Relaxed surfaces of BaO (Fm-3m)

Miller indices refer to the conventional cell with roughly a = 5.6 Å. A slab's termination, or an adsorbate's site, needn't be the most stable one. Unless it was free, the lattice is the bulk crystal's, which may come from another functional.

A (111) slab (12 Ba and 12 O atoms), relaxed in r2SCAN:
24
Lattice="3.9202 6.79 0 -3.9202 6.79 0 0 0 25.4025" pbc="T T F"
Ba -0.01 6.51 6.974
Ba -0.01 13.309 6.973
O -1.965 7.567 8.09
O 1.952 7.568 8.088
O 0.004 4.773 8.5
O 0.001 11.572 8.498
Ba 0.013 2.511 9.529
Ba 0.011 9.305 9.51
Ba -1.961 5.677 10.113
Ba 1.953 5.68 10.114
O -1.933 10.073 11.217
O 1.963 10.063 11.199
O 0.002 13.284 11.736
O 0.001 6.48 11.751
Ba -1.961 8.002 12.824
Ba 1.958 8.006 12.823
Ba -0.032 4.5 13.403
Ba -0.044 11.281 13.366
O 0.002 2.058 14.406
O 0.003 8.866 14.399
O -1.95 6.004 14.831
O 1.95 5.997 14.825
Ba 0.008 0.33 15.92
Ba 0.01 7.149 15.927

A (111) slab with H2O added as an adsorbate (12 Ba, 2 H and 13 O atoms), relaxed in r2SCAN with the first 6 atoms held:
27
Lattice="3.9202 6.79 0 -3.9202 6.79 0 0 0 25.4025" pbc="T T F"
Ba -0.01 6.51 6.974
Ba -0.01 13.309 6.973
O -1.965 7.567 8.09
O 1.952 7.568 8.088
O 0.004 4.773 8.5
O 0.001 11.572 8.498
Ba -0.033 2.487 9.466
Ba -0.022 9.221 9.641
Ba -2.005 5.688 10.077
Ba 1.977 5.701 10.082
O 1.806 3.293 11.194
O -1.847 3.306 11.294
O 0.019 6.876 11.473
O -0.018 13.355 11.79
Ba -1.964 8.01 12.854
Ba -0.097 4.397 12.968
Ba 1.951 7.971 13.003
Ba -0.043 11.428 13.534
O 0.076 2.315 14.338
O -2.025 5.917 14.617
O 2.189 6.028 14.834
O -0.024 8.731 14.759
H -0.499 9.062 15.532
Ba -0.035 6.306 16.05
Ba 0.192 0.627 16.057
O -1.551 7.639 17.604
H -1.469 8.21 18.372
